Relaxed point defects in TlGaTi4O10 (I4/m)

Each is one defect in a periodic cell, named by the atoms that it adds and removes. Nearby atoms may have rearranged, and its site needn't be the most stable one. Unless it was free, the lattice is the bulk crystal's, which may come from another functional.

O in place of one Ga atom (Ga3O41Ti16Tl4, charge +1), loosely relaxed in r2SCAN:
64
Lattice="-10.1943 0 0 0 -10.1943 0 -5.0971 -5.0971 7.3873" pbc="T T T"
O -6.665 -6.884 1.223
Ti -8.856 -6.808 1.342
Ti -3.441 -8.75 1.373
Ti -1.522 -3.425 1.39
Ti -6.734 -1.515 1.418
O -3.32 -10.658 1.507
O -10.695 -6.744 1.476
O -3.083 -6.735 1.49
O -7.196 -3.521 1.502
O -9.812 -3.369 1.467
O -3.5 -3.048 1.501
O -6.812 -9.873 1.598
Tl -10.251 -10.307 1.93
Tl -5.134 -5.013 2.631
O -8.519 -8.061 2.809
Ti -3.529 -11.95 2.926
O -8.138 -11.79 2.912
Ti -6.594 -8.628 2.866
O -2.063 -8.64 2.946
O -4.683 -8.511 2.912
Ti -12.01 -6.701 2.901
O -8.536 -5.508 2.93
O -11.905 -4.715 2.923
Ti -8.501 -3.587 2.883
O -11.786 -2.14 2.949
O -5.504 -11.948 2.968
Ti -8.675 -6.813 4.312
Ti -6.931 -11.751 4.359
O -3.426 -10.606 4.404
O -6.787 -9.788 4.363
Ti -3.308 -8.73 4.4
O -6.719 -7.244 4.417
O -10.577 -6.846 4.369
O -13.182 -6.739 4.418
Ti -11.69 -3.566 4.366
O -7.213 -3.49 4.383
O -9.809 -3.416 4.427
O -3.376 -13.13 4.542
O -11.918 -4.754 5.732
O -5.633 -11.82 5.836
O -12.186 -8.679 5.849
Ti -6.508 -8.491 5.844
O -4.652 -8.492 5.847
O -8.665 -8.236 5.845
O -8.45 -5.605 5.819
Ti -8.5 -13.902 5.915
Ti -14.014 -11.832 5.924
O -8.243 -11.734 5.852
Ti -11.821 -6.563 5.88
Tl -10.039 -9.988 5.962
Tl -4.89 -5.06 6.016
O -11.631 -11.754 6.302
O -9.637 -13.949 7.342
O -7.162 -13.664 7.318
O -13.945 -13.068 7.319
O -6.768 -9.777 7.347
O -6.72 -7.233 7.316
O -13.128 -6.73 7.333
O -11.427 -12.561 7.37
Ga -6.902 -11.692 7.355
O -13.805 -10.557 7.355
Ga -13.571 -8.665 7.362
O -10.57 -6.758 7.362
Ga -8.663 -6.806 7.366

O in place of one Ga atom (Ga3O41Ti16Tl4, charge +3, atomic moments summing to 1.7 μB), loosely relaxed in r2SCAN:
64
Lattice="-10.1943 0 0 0 -10.1943 0 -5.0971 -5.0971 7.3873" pbc="T T T"
Ga -1.838 -6.608 0.003
Ga -8.41 -3.601 0.006
O -1.738 -2.167 0.046
O -5.501 -1.649 0.008
O -8.734 -8 0.067
Ti -8.842 -6.744 1.43
Ti -1.452 -3.456 1.421
O -3.485 -10.688 1.508
O -10.693 -6.797 1.48
O -7.093 -3.587 1.527
O -9.776 -3.384 1.457
Ti -6.752 -1.321 1.457
Ti -3.353 -8.791 1.589
O -3.135 -6.679 1.554
O -3.731 -3.319 1.592
Tl -10.087 -10.241 1.714
O -6.726 -9.729 1.661
Tl -5.095 -4.957 1.768
O -6.382 -6.635 1.855
Ti -6.527 -8.277 2.84
O -8.097 -11.769 2.921
O -2.095 -8.694 2.908
O -8.491 -8.004 2.873
O -11.857 -4.748 2.929
Ti -8.443 -3.565 2.858
O -11.903 -2.191 2.876
O -5.525 -11.904 2.995
Ti -3.605 -11.943 3.042
O -4.642 -8.547 3.007
Ti -11.97 -6.648 2.959
O -8.637 -5.456 2.999
Ti -6.855 -11.603 4.395
O -6.784 -9.728 4.419
O -10.596 -6.933 4.38
O -13.187 -6.796 4.432
Ti -8.667 -6.766 4.392
Ti -11.714 -3.557 4.4
O -7.213 -3.5 4.41
O -9.804 -3.383 4.369
O -3.448 -13.205 4.543
O -3.414 -10.672 4.45
Ti -3.389 -8.745 4.524
O -6.716 -7.166 4.532
Tl -10.015 -9.968 5.321
Ti -8.474 -13.805 5.746
Tl -4.964 -5.188 5.691
O -11.901 -4.822 5.675
O -8.204 -11.716 5.823
O -5.606 -11.903 5.905
O -12.184 -8.702 5.866
Ti -6.584 -8.537 5.889
O -4.664 -8.5 5.914
O -8.649 -8.171 5.878
Ti -11.81 -6.628 5.922
O -8.587 -5.497 5.881
O -11.548 -12.274 6.004
Ti -13.96 -11.968 6.022
O -11.233 -13.007 7.148
O -9.958 -13.382 7.214
O -7.429 -13.664 7.372
O -13.657 -10.604 7.378
O -6.774 -9.801 7.37
Ga -8.718 -6.794 7.367
O -13.122 -6.74 7.385

O in place of one Ga atom (Ga3O41Ti16Tl4, charge -1), loosely relaxed in r2SCAN:
64
Lattice="-10.1943 0 0 0 -10.1943 0 -5.0971 -5.0971 7.3873" pbc="T T T"
O -2.194 -8.596 0.014
O -8.761 -8.022 0.01
Ga -1.712 -6.576 0.01
O -8.574 -5.505 0.007
O -1.658 -4.65 0.022
Ga -8.518 -3.586 0.012
O -1.591 -2.08 0.019
Ga -3.592 -1.655 0.013
Ti -8.632 -6.808 1.423
Ti -6.8 -1.447 1.445
O -3.476 -10.571 1.494
O -10.633 -6.806 1.517
O -3.022 -6.682 1.522
O -7.198 -3.524 1.518
O -9.797 -3.371 1.5
Ti -1.512 -3.325 1.495
O -3.493 -2.978 1.515
Tl -10.194 -10.064 1.633
Ti -3.385 -8.676 1.56
O -6.824 -9.851 1.651
O -6.757 -7.012 1.676
Tl -5.143 -5.036 2.342
Ti -6.641 -8.425 2.819
O -2.119 -8.673 2.907
Ti -11.917 -6.569 2.912
Ti -8.482 -3.595 2.895
O -5.495 -11.929 2.969
Ti -3.563 -11.929 2.98
O -8.12 -11.785 2.975
O -4.705 -8.504 2.954
O -8.639 -8.117 2.972
O -8.587 -5.484 3.011
O -11.86 -4.679 2.961
O -11.796 -2.103 2.994
Ti -6.848 -11.639 4.399
O -10.613 -6.89 4.42
Ti -8.646 -6.828 4.426
O -3.034 -6.803 4.364
O -7.173 -3.521 4.397
O -3.469 -13.176 4.494
O -3.39 -10.622 4.453
O -6.809 -9.763 4.467
Ti -3.429 -8.717 4.485
O -6.729 -7.182 4.457
O -9.779 -3.425 4.453
Ti -11.67 -3.506 4.578
Tl -10.099 -10.166 5.03
O -12.171 -4.926 5.599
Tl -4.791 -5.237 5.709
Ti -8.379 -13.808 5.828
O -5.529 -11.86 5.893
O -8.057 -11.768 5.851
O -12.3 -8.647 5.881
Ti -6.653 -8.51 5.935
O -4.709 -8.481 5.891
O -8.608 -8.092 5.923
Ti -11.837 -6.713 5.891
O -8.553 -5.485 5.908
O -11.63 -12.197 5.964
Ti -13.893 -11.935 5.984
O -11.157 -13.345 6.818
O -9.798 -13.227 7.194
O -13.19 -6.726 7.386
O -10.623 -6.729 7.379

O in place of one Ga atom (Ga3O41Ti16Tl4, charge -3), loosely relaxed in r2SCAN:
64
Lattice="-10.1943 0 0 0 -10.1943 0 -5.0971 -5.0971 7.3873" pbc="T T T"
O -4.569 -8.595 0.011
O -2.028 -8.611 0.045
Ga -1.632 -6.635 0.025
O -8.523 -5.546 0.018
O -1.655 -4.701 0.012
Ga -8.511 -3.611 0.023
O -1.578 -2.121 0.035
Ga -3.578 -1.704 0.023
O -8.085 -1.624 0.009
O -5.51 -1.649 0.044
O -8.957 -8.059 0.088
Ti -8.693 -6.89 1.444
O -3.358 -10.608 1.523
Tl -10.54 -10.173 1.544
Ti -3.499 -8.65 1.467
O -3.023 -6.713 1.526
O -7.213 -3.542 1.532
O -9.798 -3.421 1.518
Ti -1.499 -3.436 1.483
O -3.514 -3.037 1.503
Ti -6.843 -1.452 1.485
O -10.64 -6.717 1.585
O -6.816 -9.861 1.67
O -6.769 -7.051 1.665
Tl -5.183 -5.034 2.333
Ti -6.613 -8.426 2.823
Ti -3.572 -11.938 2.944
O -11.807 -2.112 2.914
O -5.508 -11.988 2.957
O -8.1 -11.807 3.007
O -2.08 -8.64 2.991
O -4.688 -8.475 2.966
O -8.621 -8.12 3.003
Ti -11.95 -6.595 2.974
O -8.568 -5.489 3.049
O -11.892 -4.675 3.004
Ti -8.448 -3.597 2.978
O -3.579 -10.603 4.371
O -10.59 -6.894 4.439
O -13.227 -6.744 4.425
O -7.163 -3.537 4.42
O -3.472 -13.201 4.467
Ti -6.747 -11.74 4.471
O -6.818 -9.812 4.491
Ti -3.312 -8.748 4.465
O -6.687 -7.203 4.468
Ti -8.64 -6.805 4.458
O -9.778 -3.355 4.493
Ti -11.674 -3.367 4.573
Tl -9.798 -10.07 4.781
O -11.755 -11.662 5.44
Tl -4.792 -5.183 5.712
O -11.944 -4.888 5.668
O -5.473 -11.871 5.883
O -8.064 -11.828 5.908
O -12.293 -8.662 5.896
Ti -6.577 -8.524 5.909
O -4.691 -8.494 5.921
O -8.585 -8.103 5.924
Ti -11.817 -6.64 5.939
O -8.478 -5.512 5.919
Ti -8.473 -13.791 6.003
Ti -13.705 -11.951 6.005
O -11.867 -12.756 6.368

O in place of one Ga atom (Ga3O41Ti16Tl4, charge +2, atomic moments summing to 0.9 μB), loosely relaxed in r2SCAN:
64
Lattice="-10.1943 0 0 0 -10.1943 0 -5.0971 -5.0971 7.3873" pbc="T T T"
O -6.567 -6.926 1.134
Ti -8.91 -6.816 1.349
Ti -3.455 -8.717 1.371
Ti -1.508 -3.413 1.411
Ti -6.746 -1.514 1.392
O -3.317 -10.63 1.503
O -10.72 -6.716 1.464
O -3.106 -6.713 1.528
O -7.178 -3.527 1.528
O -9.799 -3.39 1.458
O -3.493 -3.028 1.504
O -6.815 -9.874 1.6
Tl -10.265 -10.294 1.913
Tl -5.111 -4.945 2.644
O -8.483 -8.041 2.795
Ti -3.506 -11.93 2.914
O -8.146 -11.78 2.892
Ti -6.604 -8.654 2.893
O -2.059 -8.641 2.929
O -4.67 -8.528 2.947
Ti -12.006 -6.698 2.919
O -8.517 -5.5 2.922
O -11.926 -4.707 2.937
Ti -8.518 -3.56 2.882
O -5.518 -11.932 2.982
O -11.79 -2.128 2.959
Ti -6.895 -11.737 4.311
O -10.542 -6.843 4.345
Ti -8.619 -6.778 4.315
O -3.423 -10.628 4.424
O -6.788 -9.772 4.384
Ti -3.318 -8.764 4.362
O -6.695 -7.232 4.431
Ti -11.724 -3.561 4.392
O -9.836 -3.411 4.414
O -7.263 -3.423 4.432
O -3.418 -13.15 4.531
O -13.136 -6.803 4.471
O -11.904 -4.778 5.737
O -8.469 -5.57 5.829
Ti -8.587 -13.883 5.914
Ti -14.067 -11.878 5.919
O -5.693 -11.789 5.853
O -8.394 -11.59 5.873
Tl -10.02 -9.961 5.931
O -12.013 -8.786 5.858
Ti -6.468 -8.473 5.871
O -4.595 -8.527 5.86
O -8.646 -8.211 5.859
Ti -11.734 -6.58 5.869
Tl -4.853 -5.143 6.007
O -11.612 -11.906 6.217
O -7.239 -13.589 7.287
O -14.014 -13.095 7.328
O -11.585 -12.696 7.342
O -13.74 -10.608 7.348
O -6.691 -7.213 7.327
O -13.084 -6.799 7.293
O -9.703 -13.894 7.369
Ga -6.982 -11.634 7.354
O -6.766 -9.745 7.357
Ga -13.503 -8.725 7.364
Ga -8.638 -6.792 7.368
O -10.542 -6.745 7.383

O in place of one Ga atom (Ga3O41Ti16Tl4, charge +4, atomic moments summing to 0.9 μB), loosely relaxed in r2SCAN:
64
Lattice="-10.1943 0 0 0 -10.1943 0 -5.0971 -5.0971 7.3873" pbc="T T T"
O -8.784 -8.001 0.031
Ga -8.376 -3.643 0.02
O -1.71 -2.166 0.035
O -5.468 -1.665 0.014
Ti -8.861 -6.762 1.409
O -9.767 -3.404 1.449
Ti -1.437 -3.449 1.423
Ti -6.736 -1.339 1.437
O -3.475 -10.686 1.492
O -10.711 -6.774 1.467
O -7.074 -3.6 1.545
O -6.703 -9.736 1.632
Ti -3.357 -8.793 1.585
O -3.162 -6.666 1.578
O -3.733 -3.301 1.607
Tl -10.106 -10.27 1.714
O -6.325 -6.666 1.891
Tl -5.074 -4.949 1.864
Ti -6.519 -8.317 2.833
O -8.11 -11.758 2.88
O -2.075 -8.702 2.872
O -8.473 -8.013 2.855
Ti -11.957 -6.651 2.948
O -11.887 -4.746 2.935
Ti -8.452 -3.567 2.865
O -11.906 -2.19 2.881
O -5.55 -11.876 3.009
Ti -3.603 -11.949 3.019
O -4.605 -8.583 3.036
O -8.607 -5.464 2.99
Ti -6.893 -11.566 4.35
O -9.843 -3.402 4.349
O -3.419 -10.694 4.443
O -6.756 -9.7 4.403
O -10.568 -6.905 4.355
Ti -8.646 -6.789 4.358
Ti -11.746 -3.557 4.396
O -3.476 -13.209 4.542
Ti -3.351 -8.79 4.493
O -6.712 -7.178 4.547
O -13.124 -6.868 4.481
O -7.283 -3.418 4.459
Tl -10.027 -9.975 5.68
Tl -4.904 -5.203 5.714
O -11.887 -4.816 5.704
Ti -8.562 -13.857 5.754
O -8.405 -11.512 5.799
O -11.963 -8.849 5.827
O -5.703 -11.866 5.9
Ti -6.528 -8.528 5.893
O -4.59 -8.548 5.907
O -8.659 -8.212 5.867
Ti -11.741 -6.612 5.905
O -8.596 -5.508 5.875
O -11.548 -12.193 5.962
Ti -14.046 -11.961 5.994
O -11.257 -12.903 7.128
O -9.998 -13.336 7.203
O -7.503 -13.576 7.326
O -13.071 -6.822 7.336
Ga -7.005 -11.658 7.386
O -13.655 -10.627 7.367
O -6.781 -9.783 7.374
Ga -8.691 -6.818 7.358

O in place of one Ga atom (Ga3O41Ti16Tl4, charge -2, atomic moments summing to 0.9 μB), loosely relaxed in r2SCAN:
64
Lattice="-10.1943 0 0 0 -10.1943 0 -5.0971 -5.0971 7.3873" pbc="T T T"
O -4.573 -8.616 0.003
O -2.035 -8.616 0.02
O -8.898 -8.054 0.034
Ga -1.669 -6.636 0.035
O -8.531 -5.537 0.008
O -1.651 -4.707 0.008
Ga -8.499 -3.599 0.019
O -1.608 -2.133 0.003
Ga -3.586 -1.71 0.026
O -8.091 -1.623 0.007
O -5.512 -1.647 0.027
Ti -8.668 -6.893 1.442
O -3.387 -10.617 1.529
Ti -3.497 -8.673 1.457
O -3.029 -6.725 1.528
O -7.213 -3.539 1.536
O -9.8 -3.421 1.511
Ti -1.51 -3.444 1.475
O -3.522 -3.047 1.508
Ti -6.826 -1.46 1.458
O -10.626 -6.746 1.563
Tl -10.438 -10.191 1.698
O -6.834 -9.87 1.664
O -6.769 -7.067 1.666
Tl -5.168 -5.08 2.366
Ti -6.615 -8.456 2.828
Ti -3.561 -11.943 2.933
O -11.809 -2.12 2.901
O -5.515 -11.976 2.97
O -8.122 -11.804 2.998
O -2.07 -8.649 2.988
O -4.693 -8.489 2.962
O -8.643 -8.135 2.988
Ti -11.941 -6.61 2.959
O -8.57 -5.505 3.022
O -11.876 -4.683 2.994
Ti -8.459 -3.595 2.96
Ti -6.796 -11.736 4.42
O -3.583 -10.602 4.393
O -10.594 -6.872 4.438
Ti -8.651 -6.806 4.431
O -13.216 -6.742 4.417
O -7.172 -3.527 4.424
O -3.447 -13.166 4.497
O -6.827 -9.812 4.482
Ti -3.288 -8.737 4.455
O -6.708 -7.214 4.47
Ti -11.662 -3.377 4.547
O -9.781 -3.381 4.482
Tl -9.744 -10.059 5.098
O -11.662 -11.608 5.382
Tl -4.847 -5.153 5.745
O -11.945 -4.839 5.681
O -5.517 -11.864 5.888
O -8.098 -11.813 5.911
O -12.273 -8.658 5.888
Ti -6.543 -8.521 5.907
O -4.679 -8.506 5.916
O -8.614 -8.141 5.915
Ti -11.84 -6.606 5.925
O -8.487 -5.54 5.904
Ti -8.467 -13.82 5.998
Ti -13.843 -11.92 5.995
O -11.764 -12.612 6.336

O in place of one Ti atom (Ga4O41Ti15Tl4, charge -2), loosely relaxed in r2SCAN:
64
Lattice="-10.1943 0 0 0 -10.1943 0 -5.0971 -5.0971 7.3873" pbc="T T T"
Ga -6.598 -8.576 0.011
O -1.639 -4.672 0.022
O -8.58 -8.072 0.05
O -1.615 -2.079 0.066
O -6.858 -9.884 1.312
Ti -3.377 -8.708 1.346
O -6.392 -7.14 1.375
Ti -1.5 -3.391 1.402
O -3.422 -10.609 1.501
Ti -8.793 -6.862 1.523
O -10.631 -6.791 1.488
O -2.998 -6.692 1.455
O -7.202 -3.552 1.484
O -9.803 -3.394 1.512
O -3.519 -3.012 1.518
Ti -6.827 -1.417 1.45
Tl -10.123 -10.181 1.801
Tl -5.101 -4.964 2.44
O -4.734 -8.37 2.745
O -6.029 -7.694 2.674
Ti -3.61 -11.936 2.936
O -8.727 -8.037 2.948
O -8.476 -5.53 2.943
Ti -8.412 -3.614 2.892
O -5.517 -11.895 2.958
O -8.105 -11.786 2.968
O -2.189 -8.623 2.951
Ti -12.016 -6.57 2.957
O -11.926 -4.68 2.958
O -11.789 -2.077 2.983
O -3.519 -13.183 4.424
Ti -6.827 -11.66 4.439
O -3.47 -10.593 4.436
Ti -8.582 -6.899 4.423
O -10.661 -6.801 4.411
O -3.057 -6.67 4.405
O -7.202 -3.56 4.398
O -9.794 -3.407 4.407
Ti -11.71 -3.331 4.434
Ti -3.374 -8.679 4.473
O -6.815 -9.856 4.591
O -6.754 -6.975 4.762
Tl -10.121 -10.228 5.178
O -12.303 -8.624 5.821
Ti -6.639 -8.51 5.827
Tl -5.089 -5.265 5.847
O -11.91 -4.716 5.846
Ti -8.502 -13.847 5.853
O -11.805 -12.313 5.91
O -5.492 -11.954 5.905
O -8.106 -11.838 5.888
O -4.711 -8.464 5.868
O -8.646 -8.164 5.907
Ti -11.821 -6.597 5.908
O -8.612 -5.505 5.908
Ti -13.802 -11.878 5.961
O -9.758 -13.692 7.329
O -13.209 -6.749 7.347
O -7.182 -13.744 7.355
Ga -6.797 -11.696 7.361
O -13.663 -10.61 7.378
Ga -13.628 -8.684 7.38
O -10.625 -6.799 7.36
Ga -8.69 -6.8 7.376

O in place of one Ti atom (Ga4O41Ti15Tl4, charge -4), loosely relaxed in r2SCAN:
64
Lattice="-10.1943 0 0 0 -10.1943 0 -5.0971 -5.0971 7.3873" pbc="T T T"
O -2.071 -8.657 0.008
O -4.653 -8.6 0.004
Ga -1.67 -6.651 0.028
O -1.636 -4.71 0.037
Ga -8.501 -3.596 0.011
O -5.533 -1.686 0.019
Ga -3.597 -1.717 0.012
O -8.123 -1.622 0.014
O -8.568 -8.111 0.067
O -1.608 -2.112 0.051
O -6.479 -6.767 0.832
O -6.812 -9.826 1.334
Ti -1.483 -3.412 1.405
O -3.4 -10.631 1.522
Ti -3.48 -8.714 1.528
O -10.58 -6.818 1.51
Ti -8.457 -6.832 1.517
O -3.003 -6.749 1.528
O -7.22 -3.569 1.524
O -9.802 -3.389 1.521
O -3.525 -3.036 1.519
Ti -6.839 -1.37 1.481
Tl -10.171 -9.917 1.735
O -6.713 -7.13 2.226
Tl -4.953 -5.114 2.482
Ti -11.816 -6.665 2.925
O -11.903 -4.727 2.95
Ti -8.428 -3.624 2.938
Ti -3.616 -11.98 2.961
O -5.525 -11.879 2.974
O -8.106 -11.776 2.994
O -12.202 -8.647 2.994
O -4.562 -8.555 2.983
O -8.865 -8.076 3.017
O -8.608 -5.496 3.009
O -11.796 -2.126 2.976
Ti -3.41 -8.676 4.422
Ti -8.598 -6.954 4.414
O -13.21 -6.724 4.433
O -7.204 -3.572 4.43
Ti -11.682 -3.406 4.41
O -3.559 -3.039 4.404
Ti -6.855 -11.688 4.473
O -3.415 -10.641 4.473
O -10.637 -6.781 4.489
O -9.795 -3.406 4.46
O -6.814 -9.884 4.615
O -6.73 -7.058 4.682
Tl -10.21 -10.244 5.144
O -11.844 -12.329 5.814
Ti -6.615 -8.521 5.82
Tl -5.065 -5.362 5.838
O -5.505 -12.001 5.904
O -8.104 -11.845 5.928
O -12.258 -8.625 5.915
O -4.685 -8.47 5.904
O -8.639 -8.175 5.927
Ti -11.858 -6.672 5.936
O -8.569 -5.526 5.942
O -11.923 -4.737 5.856
Ti -8.435 -13.877 5.959
Ti -13.818 -11.899 5.959
Ga -11.673 -13.674 7.336
O -13.765 -10.612 7.353

O in place of one Ti atom (Ga4O41Ti15Tl4, charge -1, atomic moments summing to 0.9 μB), loosely relaxed in r2SCAN:
64
Lattice="-10.1943 0 0 0 -10.1943 0 -5.0971 -5.0971 7.3873" pbc="T T T"
O -8.558 -5.517 0.012
O -1.632 -4.652 0.007
Ga -8.523 -3.591 0.025
O -1.619 -2.059 0.042
O -8.546 -8.075 0.076
O -6.858 -9.899 1.285
Ti -3.337 -8.688 1.313
O -3.012 -6.677 1.447
Ti -1.499 -3.37 1.38
Ti -6.791 -1.444 1.446
O -3.466 -10.58 1.507
O -10.662 -6.798 1.485
Ti -8.843 -6.847 1.526
O -7.181 -3.558 1.499
O -9.802 -3.381 1.519
O -3.513 -2.996 1.515
O -6.411 -7.212 1.582
Tl -9.99 -10.196 1.761
Tl -5.035 -4.895 2.44
O -6.126 -8.04 2.637
O -4.785 -8.231 2.805
Ti -3.595 -11.902 2.931
O -8.742 -8.032 2.948
O -8.502 -5.522 2.934
O -11.941 -4.671 2.946
Ti -8.412 -3.608 2.894
O -5.509 -11.902 2.964
O -8.089 -11.783 2.966
O -2.256 -8.6 2.955
Ti -12.036 -6.567 2.967
O -11.799 -2.064 2.979
O -3.519 -13.178 4.426
Ti -6.817 -11.669 4.44
O -3.47 -10.597 4.45
Ti -8.587 -6.89 4.411
O -10.669 -6.805 4.401
O -13.245 -6.682 4.437
O -7.213 -3.558 4.41
O -9.803 -3.396 4.401
Ti -11.736 -3.325 4.409
O -6.785 -9.856 4.583
Ti -3.331 -8.69 4.557
O -6.716 -6.989 4.658
Tl -10.104 -10.237 5.137
Ti -8.548 -13.824 5.834
O -12.26 -8.651 5.848
Ti -6.626 -8.5 5.806
Tl -5.17 -5.231 5.826
O -11.904 -4.725 5.82
O -11.807 -12.319 5.916
O -5.489 -11.962 5.921
O -8.106 -11.836 5.89
O -4.694 -8.47 5.89
O -8.615 -8.147 5.883
Ti -11.82 -6.591 5.914
O -8.596 -5.492 5.896
Ti -13.799 -11.878 5.967
Ga -11.718 -13.717 7.338
O -9.786 -13.659 7.349
O -7.191 -13.756 7.358
Ga -6.812 -11.662 7.355
O -13.187 -6.768 7.353
O -10.606 -6.801 7.356
Ga -8.679 -6.783 7.366

O in place of one Ti atom (Ga4O41Ti15Tl4, charge -3, atomic moments summing to 0.9 μB), loosely relaxed in r2SCAN:
64
Lattice="-10.1943 0 0 0 -10.1943 0 -5.0971 -5.0971 7.3873" pbc="T T T"
O -2.113 -8.654 0.006
O -4.71 -8.569 0.001
Ga -1.685 -6.653 0.017
O -1.626 -4.711 0.025
Ga -8.499 -3.607 0.006
O -1.602 -2.101 0.048
O -5.522 -1.682 0.015
Ga -3.585 -1.709 0.008
O -8.103 -1.626 0.011
O -8.548 -8.132 0.072
O -6.536 -6.634 0.909
O -6.807 -9.813 1.36
Ti -1.473 -3.41 1.391
O -3.406 -10.612 1.514
Ti -3.516 -8.683 1.513
Ti -8.621 -6.878 1.531
O -10.575 -6.824 1.497
O -3.006 -6.735 1.521
O -7.206 -3.575 1.517
O -9.793 -3.398 1.519
O -3.506 -3.019 1.516
Ti -6.837 -1.372 1.481
Tl -10.251 -10.038 1.817
O -6.571 -6.926 2.213
Tl -4.816 -4.917 2.644
O -11.909 -4.724 2.938
Ti -8.408 -3.629 2.92
O -5.511 -11.89 2.969
Ti -3.597 -11.93 2.952
O -8.097 -11.786 2.989
O -12.225 -8.646 2.974
O -4.593 -8.546 2.979
O -8.814 -8.083 2.98
Ti -11.869 -6.675 2.954
O -8.563 -5.524 2.984
O -11.781 -2.113 2.975
O -3.54 -13.219 4.391
Ti -3.432 -8.679 4.41
Ti -8.579 -6.953 4.43
O -13.202 -6.73 4.413
O -7.21 -3.579 4.435
Ti -11.684 -3.408 4.392
O -9.798 -3.415 4.444
Ti -6.839 -11.708 4.466
O -3.405 -10.639 4.474
O -10.626 -6.816 4.462
O -6.797 -9.897 4.607
O -6.726 -7.069 4.661
Tl -10.195 -10.281 5.206
Ti -6.614 -8.543 5.811
O -11.93 -4.783 5.807
Ti -8.463 -13.865 5.947
O -11.839 -12.374 5.867
O -5.5 -12.026 5.91
O -8.107 -11.844 5.915
O -12.265 -8.636 5.904
O -4.682 -8.466 5.897
O -8.627 -8.181 5.92
Ti -11.834 -6.719 5.934
O -8.578 -5.527 5.927
Tl -5.115 -5.385 5.919
Ti -13.814 -11.905 5.952
Ga -11.725 -13.785 7.277
O -13.778 -10.624 7.342

O in place of one Ti atom (Ga4O41Ti15Tl4, charge +3, atomic moments summing to 2.6 μB), loosely relaxed in r2SCAN:
64
Lattice="-10.1943 0 0 0 -10.1943 0 -5.0971 -5.0971 7.3873" pbc="T T T"
O -2.174 -8.614 0.019
Ga -6.614 -8.389 0.012
Ga -8.252 -3.617 0.081
O -1.669 -1.94 0.148
Ti -3.514 -8.786 1.432
O -3.496 -10.622 1.52
O -6.782 -9.7 1.453
O -6.648 -7.037 1.494
O -10.672 -6.762 1.48
Ti -8.717 -6.661 1.476
O -3.106 -6.54 1.473
O -9.667 -3.325 1.516
O -3.525 -3.103 1.515
Ti -1.308 -3.124 1.499
Ti -6.757 -1.349 1.46
Tl -10.076 -9.889 1.595
Tl -5.102 -5.117 1.579
O -6.984 -3.636 1.557
O -8.071 -11.856 2.879
O -2.078 -8.585 2.892
O -8.611 -8.073 2.907
Ti -11.963 -6.424 2.937
O -11.835 -4.573 2.932
O -11.756 -12.2 2.98
Ti -3.66 -11.951 2.96
O -5.522 -11.901 2.957
O -4.649 -8.47 2.996
Ti -6.556 -8.412 3.042
O -8.589 -5.507 2.95
Ti -8.397 -3.631 2.998
O -6.907 -9.852 4.125
Ti -3.168 -8.728 4.33
O -6.778 -7.069 4.336
Ti -6.906 -11.62 4.408
O -3.505 -10.587 4.435
O -10.671 -6.689 4.378
O -9.758 -3.425 4.433
O -3.448 -13.143 4.462
Ti -8.756 -7.02 4.479
O -13.213 -6.707 4.458
O -7.23 -3.521 4.5
Ti -11.66 -3.292 4.451
Tl -10.126 -10.257 5.846
Ti -8.513 -13.938 5.914
O -11.669 -12.108 5.869
Ti -13.913 -11.914 5.926
O -5.583 -11.932 5.883
O -8.209 -11.67 5.907
O -12.18 -8.677 5.863
O -8.944 -8.264 5.854
Ti -11.858 -6.471 5.914
Tl -5.567 -5.941 5.859
O -8.504 -5.603 5.893
O -11.881 -4.6 5.888
O -5.683 -9.448 6.141
O -4.754 -8.444 6.138
O -6.34 -9.674 7.306
O -9.797 -13.641 7.372
O -13.657 -13.108 7.379
Ga -6.832 -11.821 7.379
O -13.685 -10.578 7.368
Ga -8.713 -6.916 7.38
O -13.126 -6.757 7.384
O -10.619 -6.683 7.377

O in place of one Tl atom (Ga4O41Ti16Tl3, charge +1, atomic moments summing to 1.7 μB), loosely relaxed in r2SCAN:
64
Lattice="-10.1943 0 0 0 -10.1943 0 -5.0971 -5.0971 7.3873" pbc="T T T"
Ga -3.591 -1.72 0
Ga -1.54 -6.628 0.077
Tl -5.176 -4.993 0.872
Ti -3.406 -8.711 1.436
Ti -8.707 -6.775 1.433
Ti -1.452 -3.389 1.42
Ti -6.901 -1.418 1.366
O -3.37 -10.589 1.454
O -6.814 -9.76 1.479
O -6.692 -7.169 1.462
O -3.01 -6.667 1.456
O -7.199 -3.494 1.484
O -9.778 -3.401 1.513
O -3.505 -3.018 1.483
O -10.577 -6.779 1.564
Ti -3.526 -11.958 2.906
O -5.49 -11.858 2.866
O -8.058 -11.766 2.939
O -2.132 -8.59 2.925
O -4.675 -8.499 2.908
Ti -6.547 -8.379 2.905
O -8.601 -8.085 2.931
Ti -12.038 -6.537 2.924
O -11.895 -4.661 2.943
Ti -8.411 -3.614 2.931
O -11.791 -2.106 2.934
O -8.47 -5.501 2.971
Tl -10.227 -10.178 3.296
Ti -6.622 -11.689 4.269
O -3.539 -13.161 4.401
O -3.428 -10.596 4.396
O -6.789 -9.801 4.394
O -6.687 -7.219 4.409
Ti -8.704 -6.926 4.411
O -10.616 -6.791 4.402
O -13.207 -6.676 4.413
O -9.807 -3.403 4.422
Ti -3.345 -8.681 4.451
Ti -11.722 -3.39 4.464
O -7.263 -3.374 4.508
Ti -8.582 -13.961 5.903
O -11.835 -12.284 5.863
Ti -13.755 -11.859 5.901
O -5.576 -11.864 5.868
O -8.369 -11.528 5.854
O -9.407 -10.788 5.863
O -12.293 -8.588 5.866
Ti -6.61 -8.538 5.893
O -4.71 -8.491 5.856
O -8.604 -8.118 5.869
Ti -11.829 -6.649 5.876
O -8.501 -5.554 5.888
O -11.921 -4.707 5.864
Tl -5.053 -5.13 5.952
O -7.28 -13.568 7.268
O -13.213 -6.682 7.343
O -9.808 -13.655 7.353
Ga -11.747 -13.622 7.364
O -13.733 -13.141 7.366
O -13.677 -10.586 7.364
O -6.746 -9.806 7.368
Ga -13.65 -8.656 7.366
O -6.687 -7.244 7.364
O -10.626 -6.736 7.366
